Relaxed surfaces of Sc3SbTe2 (R-3m)

Miller indices refer to the conventional cell with roughly a = 4.1 Å, c = 30.4 Å. A slab's termination, or an adsorbate's site, needn't be the most stable one. Unless it was free, the lattice is the bulk crystal's, which may come from another functional.

A (01-12) slab (4 Sb, 12 Sc and 8 Te atoms), relaxed in r2SCAN+rVV10:
24
Lattice="4.1456 0 0 0 10.4755 0 0 0 28.4996" pbc="T T F"
Te 0 8.232 7.45
Sc 2.073 6.29 8.433
Sb 0 4.333 8.813
Sc 2.073 9.465 9.076
Sc 2.073 2.673 9.924
Te 0 0.575 10.481
Te 2.073 7.401 11.059
Sc 0 5.38 11.658
Sc 0 8.869 12.515
Sb 2.073 3.615 12.564
Sc 0 1.736 13.24
Te 2.073 10.247 14.073
Te 0 6.603 14.426
Sc 2.073 4.638 15.26
Sb 0 2.759 15.936
Sc 2.073 7.981 15.985
Sc 2.073 0.994 16.842
Te 0 9.448 17.441
Te 2.073 5.799 18.018
Sc 0 3.701 18.576
Sc 0 7.385 19.424
Sb 2.073 2.041 19.687
Sc 0 0.084 20.067
Te 2.073 8.617 21.05

A (0 2 -2 13) slab (16 Sb, 48 Sc and 32 Te atoms), relaxed in r2SCAN+rVV10:
96
Lattice="8.2912 0 0 2.0728 25.6528 0 0 0 26.3184" pbc="T T F"
Sc 2.073 25.173 7.933
Te 2.074 14.358 8.093
Te 6.217 14.374 8.095
Sb 6.219 18.409 8.06
Sb 2.073 18.475 8.079
Te 2.073 22.455 8.093
Te 6.218 22.575 8.148
Sc 4.219 20.39 8.401
Sc 8.217 20.39 8.401
Sc 4.122 16.452 8.482
Sc 8.315 16.451 8.482
Te 2.152 0.69 9.182
Te 6.139 0.691 9.182
Sb 2.059 4.815 9.212
Sb 6.233 4.814 9.218
Sc 2.086 11.757 9.307
Sc 6.205 11.765 9.302
Te 2.076 8.912 9.549
Sc 8.292 2.803 9.618
Sc 4.145 2.882 9.607
Te 6.216 8.917 9.551
Sc 4.147 6.709 9.758
Sc 8.29 6.724 9.761
Sc 4.13 23.424 10.074
Sc 8.307 23.424 10.074
Te 4.144 12.417 11.125
Te 8.293 12.41 11.107
Sc 2.072 14.549 11.076
Sc 6.219 14.545 11.065
Sc 2.073 18.487 11.1
Sc 6.218 18.498 11.096
Te 4.144 20.631 11.222
Te 8.292 20.631 11.222
Sb 4.148 16.524 11.283
Sb 8.289 16.525 11.282
Sc 4.143 9.548 11.665
Sc 8.294 9.548 11.666
Te 2.073 24.085 12.134
Te 6.218 24.081 12.134
Sc 2.084 0.597 12.161
Sc 6.207 0.597 12.161
Sc 2.074 4.638 12.194
Sc 6.218 4.639 12.203
Sb 4.146 2.618 12.372
Sb 8.291 2.609 12.384
Te 4.145 6.768 12.607
Te 8.292 6.768 12.611
Sc 6.219 21.311 13.144
Sc 2.073 21.285 13.174
Te 2.073 10.175 13.711
Te 6.218 10.175 13.708
Sb 2.073 14.326 13.946
Sb 6.219 14.334 13.935
Sc 4.145 12.305 14.125
Sc 8.292 12.304 14.116
Sc 4.134 16.347 14.158
Sc 8.303 16.347 14.157
Te 2.073 18.516 14.185
Te 6.218 18.512 14.184
Sc 2.075 7.395 14.653
Sc 6.216 7.396 14.652
Sb 2.07 0.42 15.036
Sb 6.221 0.419 15.036
Te 4.147 21.965 15.096
Te 8.29 21.965 15.096
Sc 4.147 2.395 15.242
Te 2.074 4.526 15.193
Te 6.217 4.533 15.211
Sc 2.073 24.098 15.223
Sc 6.218 24.109 15.218
Sc 8.29 2.399 15.253
Sc 4.162 19.172 16.244
Sc 8.275 19.172 16.244
Sc 2.072 10.235 16.56
Sc 6.219 10.219 16.558
Sc 2.073 14.061 16.711
Sc 6.218 14.141 16.701
Te 4.143 8.032 16.769
Te 8.294 8.027 16.767
Sc 4.132 5.186 17.011
Sc 8.305 5.178 17.017
Sb 4.16 12.128 17.106
Sb 8.277 12.13 17.101
Te 4.066 16.253 17.137
Te 8.37 16.253 17.136
Sc 2.097 0.491 17.836
Sc 6.194 0.492 17.836
Sc 4.072 22.207 17.917
Sc 8.365 22.206 17.917
Te 4.145 2.586 18.225
Te 8.292 2.57 18.224
Te 2.073 20.021 18.17
Te 6.218 20.142 18.226
Sb 6.219 24.121 18.239
Sb 2.073 24.187 18.259
Sc 6.219 17.423 18.385

A (1 1 -2 18) slab (8 Sb, 24 Sc and 16 Te atoms), relaxed in r2SCAN+rVV10:
48
Lattice="7.1804 0 0 2.3935 16.0836 0 0 0 24.2544" pbc="T T F"
Sb 5.941 14.587 7.266
Te 5.833 3.794 7.36
Te 3.743 9.199 7.352
Sc 4.525 1.097 7.746
Sc 4.907 6.495 7.816
Sc 4.731 12.004 7.817
Sb 2.324 13.002 8.676
Te 2.204 2.255 8.79
Te 7.297 7.611 8.766
Sc 3.737 15.472 8.922
Sc 0.89 4.822 9.024
Sc 8.693 10.263 9.002
Sc 7.139 14.034 9.921
Te 6.013 0.63 10.098
Sc 4.748 3.347 10.101
Sc 4.818 8.772 10.11
Sb 6.18 11.317 10.098
Te 3.471 5.989 10.187
Sc 3.725 12.357 11.288
Sc 1.147 1.716 11.494
Sc 1.135 7.166 11.545
Te 4.823 15.119 11.524
Te 7.081 4.41 11.629
Sb 2.491 9.749 11.552
Te 8.477 13.498 12.626
Te 3.554 2.789 12.73
Sb 5.886 8.159 12.702
Sc 7.242 10.742 12.71
Sc 4.836 0.108 12.761
Sc 4.652 5.551 12.966
Sc 3.559 9.136 14.145
Te 4.906 11.918 14.068
Te 7.151 1.194 14.157
Sb 2.197 6.591 14.156
Sc 3.629 14.561 14.153
Sc 1.238 3.873 14.334
Sc 7.487 13.085 15.23
Sc 4.64 2.436 15.333
Sc 6.865 7.645 15.252
Te 8.261 10.297 15.489
Te 6.174 15.653 15.464
Sb 6.053 4.906 15.578
Sc 3.647 5.904 16.438
Sc 3.47 11.413 16.438
Sc 1.459 0.727 16.508
Te 4.634 8.709 16.903
Te 2.544 14.114 16.895
Sb 2.436 3.321 16.988

A (01-18) slab (5 Sb, 15 Sc and 10 Te atoms), relaxed in r2SCAN+rVV10:
30
Lattice="4.1456 0 0 0 13.9881 0 0 0 26.5126" pbc="T T F"
Te 0 2.036 7.404
Sb 0 6.183 7.807
Sc 2.073 4.11 7.937
Te 0 10.337 8.348
Sc 0 13.242 8.253
Sc 2.073 8.095 8.392
Te 2.073 13.696 10.111
Sc 0 1.844 10.384
Sc 2.073 10.779 10.512
Sb 2.073 3.821 10.708
Sc 0 5.817 10.796
Te 2.073 7.904 11.226
Te 0 11.186 12.64
Sc 2.073 13.31 13.014
Sb 0 1.324 13.256
Sc 0 8.318 13.256
Sc 2.073 3.326 13.499
Te 0 5.451 13.873
Te 2.073 8.732 15.287
Sc 0 10.819 15.716
Sb 2.073 12.815 15.804
Sc 2.073 5.858 16.001
Sc 0 0.804 16.129
Te 2.073 2.94 16.402
Sc 2.073 8.541 18.121
Te 0 6.299 18.164
Sc 0 3.394 18.26
Sc 2.073 12.526 18.575
Sb 0 10.453 18.705
Te 0 0.612 19.109

A (01-15) slab (10 Sb, 30 Sc and 20 Te atoms), relaxed in r2SCAN+rVV10:
60
Lattice="8.2912 0 0 2.0728 11.8242 0 0 0 30.3828" pbc="T T F"
Sc 2.062 11.556 8.055
Te 2.076 8.876 8.503
Te 6.218 9.014 8.544
Sb 6.232 4.875 8.775
Sb 2.06 4.96 8.785
Sc 4.229 6.861 9.003
Sc 8.211 6.872 9.006
Te 2.149 0.906 9.282
Te 6.14 0.925 9.288
Sc 8.324 3.016 9.445
Sc 4.112 3.094 9.425
Sc 4.131 9.973 10.409
Sc 8.307 9.981 10.408
Sc 2.073 5.176 11.797
Sc 6.218 5.173 11.796
Te 4.147 7.319 11.797
Te 8.291 7.323 11.799
Sb 4.145 3.202 12.2
Sb 8.291 3.197 12.218
Sc 2.081 1.188 12.277
Sc 6.209 1.187 12.281
Te 6.217 10.843 12.364
Te 2.073 10.851 12.366
Sc 2.077 8.187 13.684
Sc 6.214 8.2 13.665
Te 2.072 5.485 14.82
Te 6.219 5.491 14.821
Sc 4.147 3.363 15.045
Sc 8.291 3.356 15.065
Sb 2.073 1.37 15.191
Sb 6.218 1.37 15.191
Sc 2.072 11.201 15.338
Sc 6.219 11.208 15.318
Te 4.146 9.079 15.563
Te 8.29 9.073 15.562
Sc 4.141 6.377 16.698
Sc 8.296 6.364 16.718
Te 4.145 3.713 18.017
Te 8.293 3.721 18.019
Sc 2.064 1.552 18.105
Sc 6.228 1.553 18.102
Sb 2.073 11.362 18.182
Sb 6.219 11.367 18.165
Te 2.072 7.245 18.586
Te 6.219 7.242 18.583
Sc 4.146 9.388 18.586
Sc 8.291 9.392 18.587
Sc 2.088 4.591 19.974
Sc 6.203 4.584 19.975
Sc 6.186 11.548 20.938
Sc 2.106 11.47 20.958
Te 1.997 1.834 21.101
Te 6.297 1.815 21.095
Sc 1.99 7.703 21.38
Sc 6.299 7.693 21.376
Sb 4.158 9.604 21.598
Sb 8.278 9.689 21.608
Te 8.292 5.551 21.839
Te 4.143 5.688 21.88
Sc 4.157 3.008 22.328

A (10-14) slab (5 Sb, 15 Sc and 10 Te atoms), relaxed in r2SCAN+rVV10:
30
Lattice="4.1456 0 0 0 11.266 0 0 0 31.4265" pbc="T T F"
Sc 0 2.287 8.11
Te 0 4.959 8.747
Sb 2.073 0.81 9.065
Sc 2.073 6.888 9.529
Te 0 8.817 9.589
Sc 2.073 3.554 10.573
Sc 0 0.163 10.959
Te 2.073 6.137 12.213
Sb 0 2.636 12.403
Sc 0 8.233 12.474
Te 2.073 10.294 12.808
Sc 0 5.026 13.974
Sc 2.073 1.662 14.149
Te 0 7.67 15.395
Sb 2.073 4.107 15.713
Sc 2.073 9.74 15.713
Te 0 0.545 16.032
Sc 2.073 6.553 17.278
Sc 0 3.189 17.453
Te 2.073 9.187 18.619
Sb 0 5.579 19.023
Sc 0 11.248 18.952
Te 2.073 2.078 19.214
Sc 0 8.052 20.468
Sc 2.073 4.661 20.854
Te 0 10.663 21.838
Sc 2.073 1.327 21.898
Sb 2.073 7.405 22.361
Te 0 3.256 22.679
Sc 0 5.928 23.317

A (1 0 -1 13) slab (12 Sb, 36 Sc and 24 Te atoms), relaxed in r2SCAN+rVV10:
72
Lattice="8.2912 0 0 -2.0728 18.6023 0 0 0 26.7617" pbc="T T F"
Sb -0.034 11.823 7.251
Te 4.141 6.045 7.693
Te -0.009 6.155 7.66
Sc -0.001 14.539 7.786
Sc -0.038 9.108 7.896
Sc 2.082 4.349 8.622
Sc 6.198 4.328 8.605
Te 0.009 2.209 9.061
Te 4.129 2.18 9.079
Sb 2.267 15.005 9.241
Sb 6.027 15.022 9.243
Sc 1.884 17.837 9.535
Sc -1.895 17.859 9.534
Te 2.165 9.167 9.599
Sc 1.781 12.157 9.555
Sc 6.485 12.169 9.573
Te 6.142 9.171 9.722
Sc 4.123 7.154 10.388
Sc 0.031 7.233 10.458
Sc 2.068 2.244 11.335
Sc 6.222 2.281 11.349
Te 2.07 5.245 11.304
Te 6.227 5.274 11.252
Sc -0.002 15.021 11.257
Sb 4.14 17.989 11.274
Sc 4.151 15.091 11.401
Te 4.143 12.117 11.486
Sb -0.004 17.936 11.547
Te -0.006 12.098 11.771
Sc 2.107 10.115 12.329
Sc 6.181 10.188 12.472
Te 4.131 8.209 13.215
Te 0.014 8.262 13.231
Sb 0.003 2.392 13.385
Sb 4.143 2.371 13.376
Sc 4.228 5.233 13.383
Sc -0.071 5.263 13.373
Sc 2.144 18.102 13.389
Sc 6.136 18.132 13.378
Te 2.059 15.104 13.531
Te 6.233 15.156 13.547
Sc 4.183 13.177 14.289
Sc -0.034 13.25 14.433
Te 2.078 11.267 14.991
Sb 2.077 5.429 15.215
Te 6.222 11.248 15.276
Sc 2.078 2.518 15.427
Sc 6.215 2.482 15.412
Sc 6.213 8.274 15.36
Sb 6.224 5.376 15.488
Sc 2.075 8.344 15.505
Te 0.002 18.12 15.458
Te 4.137 18.091 15.51
Sc 2.042 16.132 16.304
Sc 6.241 16.211 16.374
Te 4.222 14.195 17.04
Sc 0.188 5.528 17.227
Sc 3.968 5.506 17.227
Sc 0.292 11.208 17.207
Sc 3.879 11.196 17.189
Te -0.092 14.199 17.162
Sb 4.337 8.344 17.519
Sb -0.195 8.36 17.52
Te 0.017 2.583 17.683
Te 4.137 2.554 17.7
Sc 2.064 0.414 18.14
Sc 6.239 0.435 18.157
Sc 2.111 14.257 18.866
Sc 2.073 8.826 18.975
Te 2.082 17.21 19.102
Te 6.223 17.32 19.069
Sb 2.107 11.542 19.511

A (0 2 -2 13) slab (8 Sb, 24 Sc and 16 Te atoms), relaxed in r2SCAN+rVV10 with the first 18 atoms held:
48
Lattice="4.1456 0 0 2.0728 25.6528 0 0 0 25.7541" pbc="T T F"
Te 4.146 12.376 10.869
Sc 2.073 14.52 10.999
Sb 4.146 16.518 11.018
Sc 2.073 18.516 11.037
Te 4.146 20.66 11.168
Sc 4.146 9.56 11.732
Te 2.073 24.113 12.296
Sc 2.073 0.605 12.427
Sb 4.146 2.603 12.446
Sc 2.073 4.601 12.464
Te 4.146 6.745 12.595
Sc 2.073 21.298 13.159
Te 2.073 10.198 13.724
Sc 4.146 12.343 13.854
Sb 2.073 14.341 13.873
Sc 4.146 16.339 13.892
Te 2.073 18.483 14.022
Sc 2.073 7.383 14.587
Te 2.073 14.362 7.941
Sb 2.073 18.433 7.941
Sc 2.073 25.167 7.991
Te 2.073 22.452 8.147
Sc 4.146 16.434 8.252
Sc 4.146 20.324 8.363
Sc 2.073 11.751 9.083
Te 2.073 0.785 9.398
Sb 2.073 4.841 9.376
Te 2.073 8.925 9.574
Sc 4.146 2.892 9.692
Sc 4.146 6.752 9.788
Sc 4.146 23.485 10.146
Te 4.146 21.934 15.108
Sb 2.073 0.412 15.246
Sc 4.146 2.409 15.342
Sc 2.073 24.08 15.319
Te 2.073 4.54 15.385
Sc 4.146 19.111 16.134
Sc 2.073 10.234 16.535
Sc 2.073 14.249 16.638
Te 4.146 8.017 16.74
Sb 4.146 12.181 16.902
Te 4.146 16.284 16.909
Sc 4.146 5.155 17.2
Sc 4.146 22.033 17.948
Sc 2.073 0.395 18.025
Te 2.073 19.897 18.049
Te 4.146 2.512 18.345
Sb 2.073 24.017 18.341

A (10-11) slab (4 Sb, 12 Sc and 8 Te atoms), relaxed in r2SCAN+rVV10 with the first 10 atoms held:
24
Lattice="4.1456 0 0 -2.0728 10.2684 0 0 0 29.7439" pbc="T T F"
Sc 2.073 0.418 12.004
Sc 0 7.212 12.412
Te 0 2.261 12.993
Sb 2.073 5.762 13.787
Te 0 9.262 14.581
Sc 0 4.312 15.162
Sc 0 0.837 15.57
Sc 2.073 7.63 15.978
Te 2.073 2.68 16.559
Sb 0 6.18 17.353
Te 0 8.488 7.502
Sc 2.073 10.228 8.684
Sc 2.073 6.953 9.008
Te 2.073 1.819 9.411
Sb 0 5.306 10.079
Te 2.073 8.833 11.146
Sc 2.073 3.93 11.516
Te 2.073 9.673 18.165
Sc 2.073 4.82 18.929
Sc 2.073 1.273 18.974
Sc 0 8.003 19.456
Te 0 2.916 20.221
Sb 2.073 7.085 21.222
Sc 0 5.333 21.596

A (1 1 -2 12) slab (7 Sb, 21 Sc and 14 Te atoms), relaxed in r2SCAN+rVV10:
42
Lattice="7.1804 0 0 2.3935 13.1435 0 0 0 26.5689" pbc="T T F"
Sc 6.709 2.287 7.835
Te 8.302 12.777 7.824
Sb 4.622 3.956 8.179
Sc 2.525 10.459 8.812
Te 3.563 7.843 8.881
Sc 3.795 1.287 9.188
Te 4.875 11.782 9.487
Sc 2.512 5.194 9.629
Sb 1.307 2.602 9.927
Sc 5.792 9.096 10.294
Te 7.182 6.574 10.515
Sc 7.184 0.057 10.6
Sc 5.993 3.846 10.852
Te 8.291 10.509 11.219
Sc 2.41 7.912 11.647
Sb 4.851 1.329 11.751
Te 3.634 5.259 12.218
Sc 5.923 11.937 12.246
Sc 2.415 2.564 12.621
Te 4.745 9.242 12.918
Sb 1.197 0.034 13.284
Sc 5.984 6.606 13.284
Te 7.222 3.969 13.651
Sc 2.372 10.648 13.948
Sc 6.044 1.274 14.323
Te 8.334 7.952 14.351
Sb 7.117 11.882 14.818
Sc 2.377 5.299 14.922
Te 3.677 2.703 15.35
Sc 5.974 9.365 15.717
Sc 2.39 0.011 15.969
Te 4.786 6.637 16.054
Sc 6.175 4.115 16.275
Sb 3.48 10.609 16.642
Sc 2.275 8.018 16.94
Te 7.092 1.429 17.082
Sc 8.172 11.925 17.381
Te 1.224 5.368 17.688
Sc 2.262 2.753 17.757
Sb 7.346 9.255 18.39
Te 3.665 0.434 18.745
Sc 5.258 10.924 18.734

A (10-13) slab (10 Sb, 30 Sc and 20 Te atoms), relaxed in r2SCAN+rVV10 with the first 27 atoms held:
60
Lattice="4.1456 0 0 -2.0728 32.4356 0 0 0 28.3798" pbc="T T F"
Sc 2.073 2.108 11.899
Sc 0 20.034 11.932
Sc 0 5.524 11.965
Te 2.073 22.049 12.492
Sb 0 25.639 12.497
Te 2.073 29.228 12.502
Sc 2.073 13.318 13.028
Sc 0 16.734 13.094
Sc 0 31.243 13.061
Te 0 0.823 13.62
Sb 2.073 4.412 13.626
Te 0 8.002 13.631
Sc 2.073 10.017 14.19
Sc 2.073 24.527 14.157
Sc 0 27.943 14.223
Te 0 12.032 14.749
Sb 2.073 15.622 14.754
Te 0 19.211 14.759
Sc 0 3.301 15.286
Sc 2.073 21.226 15.319
Sc 2.073 6.717 15.352
Te 0 23.241 15.878
Sb 2.073 26.831 15.883
Te 0 30.421 15.888
Sc 0 0 16.448
Sc 0 14.51 16.415
Sc 2.073 17.926 16.481
Sc 0 25.565 8.208
Sb 2.073 23.909 8.923
Te 0 28.23 9.007
Sc 2.073 4.527 9.29
Sc 2.073 30.152 9.895
Sb 0 2.978 10.112
Te 2.073 7.108 10.186
Sc 2.073 15.629 10.212
Te 0 32.074 10.214
Sc 2.073 26.63 10.66
Sc 0 23.383 10.851
Sc 0 8.998 11.054
Te 2.073 18.17 11.236
Te 2.073 10.904 11.345
Sb 0 14.223 11.267
Te 2.073 1.997 16.869
Te 2.073 9.107 17.043
Sb 0 5.691 17.099
Sc 0 11.013 17.322
Sc 2.073 29.156 17.629
Sc 0 25.733 17.652
Te 2.073 12.913 18.19
Te 2.073 20.35 18.163
Sb 0 17.049 18.267
Sc 2.073 4.326 18.505
Sc 0 22.26 18.46
Sc 2.073 15.496 19.081
Te 2.073 31.681 19.275
Te 2.073 24.146 19.357
Sb 0 28.319 19.437
Sc 2.073 1.213 19.58
Sc 2.073 26.75 20.231
Te 0 3.179 20.337

A (02-21) slab (6 Sb, 18 Sc and 12 Te atoms), relaxed in r2SCAN+rVV10 with the first 15 atoms held:
36
Lattice="4.1456 0 0 -2.0728 20.4318 0 0 0 27.1522" pbc="T T F"
Sb 2.073 15.061 11.433
Te 0 1.432 11.832
Sc 0 6.407 12.124
Sc 0 9.9 12.329
Sc 0 13.394 12.534
Te 0 18.369 12.826
Sb 2.073 4.74 13.225
Te 2.073 11.542 13.624
Sc 2.073 16.518 13.916
Sc 2.073 20.011 14.121
Sc 0 3.072 14.326
Te 0 8.048 14.618
Sb 0 14.851 15.017
Te 2.073 1.221 15.416
Sc 2.073 6.197 15.708
Te 0 8.482 7.529
Sc 2.073 6.7 8.759
Sc 2.073 10.009 8.995
Te 2.073 18.58 9.216
Sb 0 4.842 9.477
Te 0 11.732 10.02
Sc 0 16.812 10.485
Sc 0 20.106 10.601
Sc 2.073 3.359 10.807
Te 2.073 8.213 11.167
Sc 2.073 9.733 15.773
Sc 2.073 13.25 16.336
Te 2.073 18.212 16.478
Sb 0 4.651 16.989
Te 0 11.153 17.278
Sc 0 16.301 17.4
Sc 0 19.968 17.676
Sc 2.073 2.816 17.754
Sb 2.073 15.081 18.969
Te 0 1.058 19.059
Sc 0 13.295 19.052
